Relaxed crystal structures

Na4PbO4 (P-1), relaxed in r2SCAN+rVV10:
{"group": "P-1", "cell": {"a": 5.902, "b": 5.905, "c": 8.923, "alpha": 70.93, "beta": 82.37, "gamma": 68.78}, "sites": [["Na", "2i", 0.2229, 0.1119, 0.2058], ["Na", "2i", 0.2355, 0.9796, 0.5686], ["Na", "2i", 0.2466, 0.5626, 0.4079], ["Na", "2i", 0.2512, 0.7488, 0.9947], ["Pb", "2i", 0.2248, 0.3391, 0.7709], ["O", "2i", 0.0102, 0.1142, 0.8041], ["O", "2i", 0.0132, 0.6853, 0.6218], ["O", "2i", 0.3423, 0.348, 0.974], ["O", "2i", 0.492, 0.1995, 0.6136]]}

Sr2BeO3 (C2/c), relaxed in r2SCAN+rVV10:
{"group": "C2/c", "cell": {"a": 5.276, "b": 10.828, "c": 6.391, "beta": 107.53}, "sites": [["Sr", "4a", 0, 0, 0], ["Sr", "4e", 0, 0.3041, 0.25], ["Be", "4e", 0, 0.6821, 0.25], ["O", "4e", 0, 0.8266, 0.25], ["O", "8f", 0.1984, 0.3832, 0.6522]]}

Sr3Ge2O7 (P21/m), relaxed in r2SCAN+rVV10:
{"group": "P2_1/m", "cell": {"a": 6.006, "b": 7.389, "c": 8.911, "beta": 108.88}, "sites": [["Sr", "2e", 0.0516, 0.25, 0.0143], ["Sr", "2e", 0.3659, 0.25, 0.7249], ["Sr", "2e", 0.7071, 0.25, 0.3406], ["Ge", "4f", 0.1815, 0.5097, 0.3134], ["O", "2e", 0.7744, 0.25, 0.6756], ["O", "4f", 0.1085, 0.5179, 0.8181], ["O", "4f", 0.2397, 0.0533, 0.5059], ["O", "4f", 0.3588, 0.049, 0.1989]]}

Sr3Ge2O7 (P-1), relaxed in r2SCAN+rVV10:
{"group": "P-1", "cell": {"a": 6.389, "b": 7.837, "c": 9.449, "alpha": 76.44, "beta": 70.36, "gamma": 71.8}, "sites": [["Sr", "2i", 0.1415, 0.222, 0.4657], ["Sr", "2i", 0.2618, 0.3654, 0.8426], ["Sr", "2i", 0.272, 0.8356, 0.8721], ["Ge", "2i", 0.2173, 0.992, 0.1971], ["Ge", "2i", 0.2337, 0.5537, 0.2079], ["O", "2i", 0.0352, 0.432, 0.6565], ["O", "2i", 0.0523, 0.9672, 0.6677], ["O", "2i", 0.1764, 0.103, 0.0218], ["O", "2i", 0.1949, 0.5359, 0.0394], ["O", "2i", 0.3242, 0.7609, 0.1575], ["O", "2i", 0.4164, 0.0202, 0.2707], ["O", "2i", 0.4468, 0.3992, 0.2806]]}

Y3PtO (Cmcm), relaxed in r2SCAN+rVV10:
{"group": "Cmcm", "cell": {"a": 3.654, "b": 12.056, "c": 9.285}, "sites": [["Y", "4c", 0, 0.0647, 0.25], ["Y", "8f", 0, 0.3689, 0.065], ["Pt", "4c", 0, 0.7488, 0.25], ["O", "4a", 0, 0, 0]]}
